Relaxed structures from a DFT study of Cl substituting for Sc at the Σ3 (112)[1-10] symmetric tilt grain boundary in L12 Al3Sc

They can include metastable forms and reference structures, such as a clean host or a free molecule. Learned potentials proposed many of the starting structures, and made any amorphous part.

A periodic cell (Al180ClSc59), relaxed in r2SCAN with the first 40 atoms held:
240
Lattice="11.5587 7.0782 0 -11.5587 7.0782 0 0 0 25.6101" pbc="T T T"
Sc 0 2.244 0.125
Sc 0 9.322 0.125
Al -7.167 4.613 0.354
Al -4.392 4.613 0.354
Al 4.392 4.613 0.354
Al 7.167 4.613 0.354
Al -1.486 4.699 0.416
Al 1.485 4.699 0.416
Al -1.486 11.777 0.416
Al 1.485 11.777 0.416
Sc -2.957 2.21 0.86
Sc 2.957 2.21 0.86
Al -5.78 9.195 0.866
Al 5.779 9.195 0.866
Sc -2.957 9.288 0.86
Sc 2.957 9.288 0.86
Al -10.169 7.025 1.826
Al -1.39 7.025 1.826
Al 1.39 7.025 1.826
Al 10.169 7.025 1.826
Al -7.186 6.944 1.862
Al -4.374 6.944 1.862
Al 4.373 6.943 1.862
Al 7.185 6.943 1.862
Al -5.78 4.835 23.697
Sc -2.883 4.805 23.654
Sc 2.883 4.805 23.654
Al 5.779 4.835 23.697
Sc -2.883 11.883 23.654
Sc 2.883 11.883 23.654
Al 0 4.733 23.753
Al 0 11.811 23.753
Al -9.997 7.127 24.718
Al -1.562 7.127 24.718
Al 1.562 7.127 24.718
Al 9.997 7.127 24.718
Al -7.208 7.172 24.718
Al -4.351 7.172 24.718
Al 4.351 7.172 24.718
Al 7.208 7.172 24.718
Al -2.9 4.568 2.745
Al 2.902 4.567 2.744
Al -2.9 11.646 2.745
Al 2.902 11.646 2.745
Sc -5.778 4.559 2.779
Sc 0.001 4.613 2.78
Sc 5.78 4.56 2.779
Sc 0.001 11.691 2.779
Al -1.421 2.214 3.41
Al 1.422 2.216 3.412
Al -1.422 9.294 3.408
Al 1.423 9.295 3.41
Al -7.222 9.274 3.473
Al -4.335 9.276 3.473
Al 4.337 9.274 3.471
Al 7.224 9.275 3.474
Al 0.002 6.978 4.349
Sc -8.674 6.959 4.358
Al -5.779 6.956 4.356
Sc -2.884 6.961 4.358
Sc 2.886 6.96 4.356
Al 5.781 6.956 4.356
Sc 8.677 6.961 4.359
Al 0.001 14.055 4.354
Al -7.224 4.604 5.231
Al -4.332 4.604 5.229
Al -1.444 4.614 5.224
Al 1.447 4.613 5.223
Al 4.336 4.604 5.23
Al 7.229 4.604 5.229
Al -1.442 11.695 5.225
Al 1.445 11.694 5.224
Al -2.88 2.243 5.992
Sc 0 2.248 5.981
Al 2.882 2.244 5.993
Sc -5.777 9.307 6
Al -2.879 9.324 5.987
Sc 0.001 9.327 5.973
Al 2.882 9.325 5.987
Sc 5.779 9.307 5.999
Al -7.232 6.943 6.863
Al -4.329 6.943 6.863
Al 4.331 6.943 6.863
Al 7.234 6.944 6.864
Al -10.117 6.958 6.872
Al -1.438 6.959 6.866
Al 1.442 6.957 6.866
Al 10.121 6.96 6.872
Al 0.002 4.609 7.742
Al 0.002 11.685 7.747
Al -5.78 4.58 7.757
Sc -2.894 4.597 7.762
Sc 2.897 4.596 7.762
Al 5.784 4.58 7.757
Sc -2.89 11.676 7.766
Sc 2.894 11.676 7.766
Al -1.424 2.237 8.492
Al 1.428 2.237 8.492
Al -7.227 9.287 8.467
Al -4.323 9.281 8.473
Al -1.428 9.308 8.477
Al 1.432 9.308 8.477
Al 4.325 9.281 8.472
Al 7.228 9.288 8.469
Sc -5.79 6.938 9.346
Sc 5.791 6.938 9.346
Al -8.662 6.945 9.386
Al -2.901 6.936 9.384
Al 2.904 6.935 9.383
Al 8.665 6.946 9.387
Sc 0.001 6.961 9.396
Sc 0.002 14.047 9.414
Al 1.482 4.672 10.35
Al -1.478 4.672 10.351
Al 1.485 11.749 10.369
Al -1.481 11.75 10.369
Al -7.212 4.652 10.503
Al -4.366 4.656 10.481
Al 4.369 4.654 10.475
Al 7.217 4.654 10.507
Sc -2.891 2.275 10.848
Sc 2.893 2.275 10.848
Sc -2.865 9.332 10.847
Sc 2.867 9.331 10.848
Al -5.754 9.316 10.88
Al 5.755 9.316 10.88
Al 0.001 9.392 10.948
Al 0.001 2.301 11.008
Al -10.03 7.007 11.929
Al -7.234 6.989 11.937
Al -4.357 6.97 11.918
Al -1.551 6.992 11.915
Al 1.552 6.993 11.915
Al 4.358 6.97 11.919
Al 7.236 6.989 11.935
Al 10.033 7.007 11.928
Sc 0.002 4.771 12.913
Sc 0.002 11.882 12.938
Al -1.471 9.407 13.228
Al 1.474 9.407 13.23
Al -4.359 9.504 13.157
Al 4.36 9.502 13.157
Al -7.063 9.565 13.159
Al 7.066 9.563 13.159
Al -1.795 2.231 13.279
Al 1.801 2.226 13.28
Sc -3.008 4.873 13.652
Sc 3.007 4.872 13.652
Al -5.801 4.966 13.678
Al 5.802 4.966 13.679
Sc -2.965 11.892 13.658
Sc 2.965 11.89 13.66
Cl 0.004 2.867 14.572
Al -10.152 7.025 14.642
Al 10.152 7.028 14.642
Al -1.381 7.062 14.647
Al 1.386 7.061 14.649
Al -7.193 7.222 14.667
Al -4.368 7.2 14.677
Al 4.367 7.199 14.676
Al 7.193 7.222 14.668
Al -2.982 2.537 15.599
Al 2.982 2.537 15.601
Sc 0 9.495 15.594
Sc -5.72 9.589 15.598
Al -2.88 9.576 15.561
Al 2.88 9.576 15.562
Sc 5.722 9.588 15.597
Al -1.421 11.913 16.219
Al 1.423 11.914 16.22
Al -1.477 4.825 16.276
Al 1.475 4.823 16.275
Al -7.237 4.877 16.283
Al -4.365 4.882 16.285
Al 4.366 4.88 16.286
Al 7.238 4.879 16.283
Al 0 0.174 17.047
Al 0.001 7.142 17.155
Sc -8.672 7.187 17.167
Al -5.784 7.197 17.17
Sc -2.898 7.208 17.182
Sc 2.898 7.206 17.183
Al 5.785 7.196 17.168
Sc 8.671 7.189 17.165
Al -1.411 2.471 17.931
Al 1.413 2.471 17.935
Al -7.215 9.547 18.04
Al -1.435 9.534 18.041
Al 1.435 9.532 18.043
Al 7.213 9.547 18.041
Al -4.324 9.551 18.053
Al 4.323 9.552 18.052
Sc -5.787 4.845 18.813
Al -2.884 4.821 18.789
Sc 0.001 4.824 18.792
Al 2.884 4.821 18.789
Sc 5.787 4.844 18.812
Al -2.872 11.91 18.792
Sc 0.001 11.916 18.777
Al 2.873 11.91 18.793
Al -10.124 7.209 19.646
Al 10.123 7.209 19.646
Al -7.237 7.209 19.668
Al -4.331 7.206 19.675
Al -1.436 7.195 19.677
Al 1.436 7.193 19.678
Al 4.331 7.207 19.675
Al 7.237 7.21 19.667
Al -0.001 2.467 20.519
Sc -2.894 2.474 20.569
Sc 2.893 2.473 20.569
Al 0 9.546 20.558
Al -5.776 9.571 20.567
Sc -2.89 9.553 20.577
Sc 2.889 9.553 20.577
Al 5.776 9.572 20.567
Al -1.433 4.832 21.284
Al 1.433 4.833 21.284
Al -7.233 4.864 21.282
Al -4.332 4.861 21.28
Al 4.332 4.86 21.282
Al 7.234 4.865 21.28
Al -1.43 11.922 21.282
Al 1.43 11.924 21.281
Sc -5.782 7.21 22.146
Sc 5.783 7.211 22.145
Sc 0 0.108 22.189
Al -8.658 7.206 22.189
Al -2.904 7.205 22.194
Sc 0 7.176 22.21
Al 2.903 7.205 22.195
Al 8.658 7.207 22.188
Al -1.492 2.385 23.174
Al 1.49 2.385 23.174
Al -1.494 9.463 23.181
Al 1.494 9.462 23.183
Al -7.202 9.496 23.289
Al -4.36 9.496 23.291
Al 4.358 9.496 23.292
Al 7.2 9.497 23.288

A periodic cell (Al180ClSc59), relaxed in r2SCAN with the first 40 atoms held:
240
Lattice="11.5587 7.0782 0 -11.5587 7.0782 0 0 0 25.6101" pbc="T T T"
Sc 0 2.244 0.125
Sc 0 9.322 0.125
Al -7.167 4.613 0.354
Al -4.392 4.613 0.354
Al 4.392 4.613 0.354
Al 7.167 4.613 0.354
Al -1.486 4.699 0.416
Al 1.485 4.699 0.416
Al -1.486 11.777 0.416
Al 1.485 11.777 0.416
Sc -2.957 2.21 0.86
Sc 2.957 2.21 0.86
Al -5.78 9.195 0.866
Al 5.779 9.195 0.866
Sc -2.957 9.288 0.86
Sc 2.957 9.288 0.86
Al -10.169 7.025 1.826
Al -1.39 7.025 1.826
Al 1.39 7.025 1.826
Al 10.169 7.025 1.826
Al -7.186 6.944 1.862
Al -4.374 6.944 1.862
Al 4.373 6.943 1.862
Al 7.185 6.943 1.862
Al -5.78 4.835 23.697
Sc -2.883 4.805 23.654
Sc 2.883 4.805 23.654
Al 5.779 4.835 23.697
Sc -2.883 11.883 23.654
Sc 2.883 11.883 23.654
Al 0 4.733 23.753
Al 0 11.811 23.753
Al -9.997 7.127 24.718
Al -1.562 7.127 24.718
Al 1.562 7.127 24.718
Al 9.997 7.127 24.718
Al -7.208 7.172 24.718
Al -4.351 7.172 24.718
Al 4.351 7.172 24.718
Al 7.208 7.172 24.718
Al -2.899 4.576 2.741
Al 2.901 4.575 2.742
Al -2.898 11.65 2.743
Al 2.901 11.651 2.742
Sc -5.78 4.566 2.774
Sc 0.002 4.627 2.791
Sc 5.781 4.565 2.774
Sc 0.002 11.696 2.78
Al -1.421 2.226 3.399
Al 1.421 2.227 3.4
Al -1.421 9.299 3.41
Al 1.423 9.301 3.413
Al -7.221 9.281 3.463
Al -4.333 9.284 3.468
Al 4.335 9.283 3.466
Al 7.223 9.283 3.464
Al -5.783 6.967 4.349
Sc -2.885 6.973 4.349
Sc 2.887 6.973 4.348
Al 5.784 6.966 4.348
Al 0.001 14.066 4.344
Sc -8.679 6.97 4.351
Al 0.001 6.995 4.364
Sc 8.682 6.971 4.351
Al -7.231 4.615 5.221
Al -4.336 4.623 5.215
Al -1.444 4.637 5.226
Al 1.447 4.637 5.227
Al 4.34 4.622 5.216
Al 7.235 4.614 5.22
Al -1.44 11.702 5.227
Al 1.443 11.701 5.226
Al -2.878 2.259 5.978
Sc 0.001 2.265 5.961
Al 2.881 2.261 5.978
Sc -5.775 9.32 5.988
Al -2.872 9.332 5.991
Sc 0.001 9.344 5.976
Al 2.874 9.335 5.992
Sc 5.777 9.32 5.989
Al -7.242 6.961 6.841
Al 7.246 6.96 6.842
Al -10.123 6.972 6.857
Al -4.33 6.966 6.853
Al -1.413 6.979 6.916
Al 1.416 6.977 6.916
Al 4.332 6.965 6.853
Al 10.127 6.973 6.857
Al -5.79 4.602 7.733
Sc -2.911 4.625 7.724
Sc 2.914 4.624 7.724
Al 5.792 4.601 7.733
Al 0.001 4.683 7.778
Sc -2.885 11.694 7.76
Al 0.002 11.676 7.768
Sc 2.887 11.694 7.76
Al -1.44 2.266 8.454
Al 1.443 2.267 8.456
Al -7.232 9.317 8.458
Al -4.338 9.302 8.463
Al -1.412 9.257 8.513
Al 1.415 9.258 8.513
Al 4.339 9.302 8.461
Al 7.232 9.319 8.458
Sc -5.826 6.959 9.311
Sc 5.827 6.958 9.311
Al -8.679 6.982 9.354
Al -2.916 6.975 9.373
Al 2.917 6.976 9.374
Al 8.681 6.981 9.355
Sc 0.001 14.098 9.386
Al -1.545 4.642 10.199
Al 1.548 4.639 10.2
Al -7.198 4.675 10.445
Al -4.372 4.669 10.394
Al 4.375 4.669 10.395
Al 7.204 4.674 10.449
Al -1.518 11.828 10.395
Al 1.522 11.829 10.398
Sc -2.883 2.279 10.848
Sc -2.923 9.381 10.846
Sc 2.927 9.382 10.846
Sc 2.885 2.278 10.851
Al 0.001 2.413 10.935
Cl -0.001 6.739 10.923
Al -5.796 9.344 10.884
Al 5.797 9.344 10.884
Al 0.002 9.573 10.864
Al -4.618 6.905 11.897
Al 4.618 6.904 11.897
Al -7.313 6.987 11.901
Al 7.314 6.987 11.901
Al -10.042 7.059 11.914
Al 10.043 7.057 11.913
Al -2.067 7.018 12.111
Al 2.067 7.019 12.109
Sc 0.002 4.877 12.86
Sc 0.002 11.922 12.945
Al -1.468 2.391 13.225
Al 1.471 2.393 13.226
Al -1.444 9.407 13.182
Al 1.448 9.408 13.183
Al -7.167 9.507 13.165
Al -4.39 9.503 13.162
Al 4.393 9.502 13.162
Al 7.171 9.508 13.164
Sc -2.937 11.918 13.649
Sc 2.937 11.917 13.649
Sc -2.975 4.832 13.713
Sc 2.975 4.832 13.711
Al -5.803 4.915 13.722
Al 5.804 4.916 13.725
Al -10.168 7.131 14.632
Al 10.171 7.131 14.63
Al -1.383 7.109 14.681
Al 1.384 7.107 14.68
Al -7.187 7.186 14.655
Al -4.361 7.188 14.663
Al 4.363 7.189 14.663
Al 7.189 7.187 14.654
Al -2.888 9.56 15.537
Al 2.889 9.559 15.538
Al -2.9 2.487 15.557
Sc -0.001 2.466 15.6
Al 2.899 2.486 15.558
Sc 0 9.525 15.592
Sc -5.772 9.568 15.587
Sc 5.775 9.568 15.587
Al -1.42 11.924 16.21
Al 1.422 11.924 16.211
Al -1.431 4.839 16.253
Al 1.432 4.84 16.252
Al -7.234 4.857 16.278
Al -4.345 4.86 16.296
Al 4.345 4.858 16.296
Al 7.234 4.859 16.276
Al 0 0.089 17.155
Sc -8.676 7.179 17.167
Al -5.78 7.181 17.164
Sc -2.885 7.18 17.175
Al 0 7.172 17.191
Sc 2.885 7.178 17.176
Al 5.781 7.181 17.164
Sc 8.676 7.181 17.165
Al -1.446 2.447 18.037
Al 1.445 2.447 18.038
Al -7.224 9.536 18.037
Al -4.329 9.537 18.036
Al -1.445 9.53 18.034
Al 1.444 9.529 18.034
Al 4.327 9.536 18.034
Al 7.221 9.535 18.038
Sc -5.785 4.834 18.811
Al -2.885 4.815 18.806
Sc 0 4.813 18.796
Al 2.884 4.816 18.804
Sc 5.784 4.834 18.81
Al -2.879 11.897 18.797
Sc 0 11.896 18.783
Al 2.879 11.896 18.796
Al -10.12 7.185 19.678
Al -7.232 7.198 19.668
Al -4.328 7.198 19.671
Al -1.442 7.187 19.687
Al 1.441 7.185 19.687
Al 4.328 7.198 19.67
Al 7.231 7.198 19.667
Al 10.119 7.186 19.678
Sc -2.896 2.465 20.575
Al -0.001 2.456 20.561
Sc 2.894 2.465 20.575
Sc -2.894 9.546 20.573
Al 0 9.536 20.556
Sc 2.892 9.545 20.573
Al -5.779 9.562 20.559
Al 5.777 9.562 20.559
Al -1.434 4.831 21.29
Al 1.432 4.831 21.289
Al -7.23 4.856 21.281
Al -4.331 4.857 21.28
Al 4.332 4.855 21.282
Al 7.23 4.856 21.279
Al -1.432 11.911 21.286
Al 1.43 11.91 21.286
Sc -5.779 7.206 22.143
Sc 5.78 7.206 22.144
Sc 0 0.096 22.214
Al -8.656 7.201 22.193
Al -2.903 7.202 22.192
Sc 0 7.174 22.217
Al 2.903 7.202 22.195
Al 8.656 7.202 22.192
Al -1.496 2.382 23.182
Al 1.493 2.382 23.182
Al -1.495 9.462 23.182
Al 1.493 9.461 23.182
Al -7.2 9.494 23.29
Al -4.36 9.496 23.288
Al 4.358 9.494 23.291
Al 7.199 9.494 23.293

A periodic cell (Al180ClSc59), relaxed in r2SCAN with the first 40 atoms held:
240
Lattice="11.5587 7.0782 0 -11.5587 7.0782 0 0 0 25.6101" pbc="T T T"
Sc 0 2.244 0.125
Sc 0 9.322 0.125
Al -7.167 4.613 0.354
Al -4.392 4.613 0.354
Al 4.392 4.613 0.354
Al 7.167 4.613 0.354
Al -1.486 4.699 0.416
Al 1.485 4.699 0.416
Al -1.486 11.777 0.416
Al 1.485 11.777 0.416
Sc -2.957 2.21 0.86
Sc 2.957 2.21 0.86
Al -5.78 9.195 0.866
Al 5.779 9.195 0.866
Sc -2.957 9.288 0.86
Sc 2.957 9.288 0.86
Al -10.169 7.025 1.826
Al -1.39 7.025 1.826
Al 1.39 7.025 1.826
Al 10.169 7.025 1.826
Al -7.186 6.944 1.862
Al -4.374 6.944 1.862
Al 4.373 6.943 1.862
Al 7.185 6.943 1.862
Al -5.78 4.835 23.697
Sc -2.883 4.805 23.654
Sc 2.883 4.805 23.654
Al 5.779 4.835 23.697
Sc -2.883 11.883 23.654
Sc 2.883 11.883 23.654
Al 0 4.733 23.753
Al 0 11.811 23.753
Al -9.997 7.127 24.718
Al -1.562 7.127 24.718
Al 1.562 7.127 24.718
Al 9.997 7.127 24.718
Al -7.208 7.172 24.718
Al -4.351 7.172 24.718
Al 4.351 7.172 24.718
Al 7.208 7.172 24.718
Al -2.899 4.578 2.741
Al 2.905 4.58 2.747
Al -2.902 11.66 2.747
Al 2.902 11.654 2.741
Sc -5.778 4.566 2.776
Sc 0.003 4.622 2.776
Sc 5.781 4.58 2.8
Sc -0.001 11.699 2.777
Al -1.422 2.226 3.401
Al 1.424 2.229 3.4
Al -1.423 9.305 3.399
Al 1.423 9.305 3.403
Al -7.22 9.291 3.468
Al -4.338 9.293 3.47
Al 4.337 9.284 3.473
Al 7.224 9.285 3.475
Sc -8.67 6.979 4.349
Al -5.779 6.977 4.349
Sc -2.886 6.98 4.349
Al 0.001 6.992 4.343
Al 0.002 14.069 4.343
Sc 2.887 6.978 4.357
Al 5.78 6.979 4.378
Sc 8.674 6.979 4.359
Al -7.221 4.625 5.221
Al -4.333 4.625 5.22
Al -1.443 4.632 5.21
Al 1.449 4.638 5.219
Al -1.445 11.717 5.22
Al 1.447 11.709 5.21
Al 4.339 4.641 5.256
Al 7.223 4.641 5.256
Al -2.89 2.263 5.993
Sc -0.001 2.267 5.964
Al 2.89 2.274 5.985
Sc -5.778 9.341 6.001
Sc 0.003 9.345 5.964
Al 2.894 9.341 5.995
Sc 5.781 9.337 5.994
Al -2.888 9.352 5.983
Al -10.107 6.983 6.843
Al -7.224 6.974 6.843
Al -4.332 6.975 6.844
Al -1.448 6.985 6.843
Al 1.441 6.98 6.862
Al 4.368 6.973 6.943
Al 7.194 6.974 6.942
Al 10.122 6.981 6.861
Al -5.778 4.597 7.744
Sc -2.888 4.634 7.731
Al 0 4.632 7.728
Al 0.003 11.709 7.728
Sc 2.891 11.711 7.732
Sc 2.886 4.629 7.76
Sc -2.884 11.708 7.758
Al 5.779 4.684 7.874
Al -1.421 2.265 8.462
Al 1.44 2.268 8.464
Al -7.235 9.324 8.471
Al -4.324 9.327 8.473
Al -1.44 9.345 8.463
Al 1.424 9.343 8.464
Al 4.333 9.288 8.488
Al 7.227 9.287 8.49
Sc -5.779 6.975 9.316
Al -8.64 6.971 9.35
Al -2.918 6.974 9.351
Sc -0.049 6.997 9.362
Al 2.87 7 9.358
Al 8.691 7.003 9.357
Sc 0.051 14.075 9.361
Al -1.482 4.705 10.311
Al 1.484 11.78 10.312
Al 4.32 4.593 10.419
Al 7.237 4.596 10.412
Al -7.224 4.711 10.429
Al -4.33 4.713 10.435
Al 1.499 4.726 10.353
Al -1.497 11.806 10.35
Cl 5.783 6.946 10.621
Al 5.782 9.49 10.811
Sc 2.866 2.248 10.854
Sc -2.833 2.327 10.852
Al 0.016 2.365 10.924
Al -5.78 9.327 10.906
Sc -2.866 9.33 10.854
Al -0.016 9.445 10.923
Sc 2.837 9.402 10.854
Al -9.972 7 11.899
Al -7.199 6.972 11.911
Al -4.359 6.974 11.909
Al -1.588 7 11.898
Al 1.333 7.069 11.854
Al 10.227 7.067 11.851
Al 3.925 6.995 12.074
Al 7.64 6.999 12.075
Sc -0.013 4.79 12.879
Sc 0.014 11.869 12.878
Al 4.4 9.469 13.14
Al 7.161 9.467 13.14
Al 1.475 2.341 13.223
Al -1.483 2.353 13.229
Al -1.472 9.419 13.222
Al 1.485 9.432 13.231
Al -7.176 9.491 13.167
Al -4.384 9.492 13.167
Sc -2.975 4.825 13.648
Sc 2.956 4.819 13.668
Al -5.782 4.927 13.67
Al 5.779 4.897 13.701
Sc -2.958 11.897 13.665
Sc 2.972 11.903 13.65
Al -10.179 7.088 14.613
Al -1.381 7.09 14.612
Al 1.405 7.098 14.609
Al 10.153 7.099 14.607
Al -7.188 7.183 14.665
Al -4.373 7.182 14.665
Al 4.383 7.174 14.703
Al 7.177 7.173 14.702
Al -2.907 2.471 15.548
Al -2.898 9.558 15.549
Sc -0.005 2.429 15.586
Al 2.895 2.479 15.551
Sc 0.004 9.508 15.586
Sc -5.781 9.57 15.588
Al 2.906 9.551 15.55
Sc 5.78 9.573 15.587
Al -1.429 4.826 16.208
Al 1.419 4.834 16.211
Al -1.42 11.911 16.21
Al 1.428 11.906 16.209
Al 4.332 4.847 16.288
Al 7.227 4.848 16.286
Al -7.226 4.85 16.275
Al -4.334 4.851 16.273
Al -0.002 0.069 17.151
Al 0 7.148 17.151
Sc -8.678 7.166 17.157
Al -5.78 7.174 17.156
Sc -2.883 7.167 17.155
Sc 2.88 7.166 17.172
Al 5.779 7.18 17.184
Sc 8.677 7.167 17.171
Al -1.447 2.437 18.027
Al 1.442 2.434 18.027
Al -7.228 9.526 18.033
Al -4.334 9.526 18.034
Al -1.445 9.514 18.025
Al 1.446 9.515 18.028
Al 4.33 9.529 18.036
Al 7.225 9.529 18.037
Sc -5.78 4.828 18.802
Al -2.882 4.807 18.791
Sc 0 4.803 18.778
Al 2.879 4.807 18.797
Sc 5.779 4.825 18.81
Al -2.881 11.884 18.796
Sc 0 11.881 18.777
Al 2.881 11.887 18.792
Al -10.121 7.175 19.672
Al -7.233 7.189 19.664
Al -4.327 7.19 19.663
Al -1.439 7.177 19.671
Al 1.438 7.175 19.676
Al 4.324 7.189 19.672
Al 7.234 7.19 19.672
Al 10.12 7.177 19.675
Al -0.001 2.449 20.552
Sc -2.894 2.46 20.57
Sc 2.892 2.459 20.568
Sc -2.894 9.538 20.567
Al -0.001 9.528 20.552
Sc 2.892 9.539 20.571
Al -5.78 9.557 20.559
Al 5.779 9.558 20.555
Al -1.432 4.826 21.283
Al 1.431 4.826 21.284
Al -7.229 4.852 21.278
Al -4.329 4.851 21.276
Al 4.328 4.85 21.281
Al 7.231 4.85 21.279
Al -1.432 11.903 21.284
Al 1.431 11.906 21.283
Sc -5.779 7.203 22.141
Sc 5.78 7.203 22.144
Sc 0 0.092 22.212
Al -8.656 7.198 22.189
Al -2.903 7.198 22.188
Sc 0 7.171 22.21
Al 2.902 7.198 22.191
Al 8.656 7.199 22.191
Al -1.494 2.382 23.178
Al 1.494 2.381 23.178
Al -1.494 9.459 23.177
Al 1.491 9.46 23.178
Al -7.201 9.493 23.284
Al -4.36 9.494 23.285
Al 4.358 9.493 23.292
Al 7.198 9.495 23.289
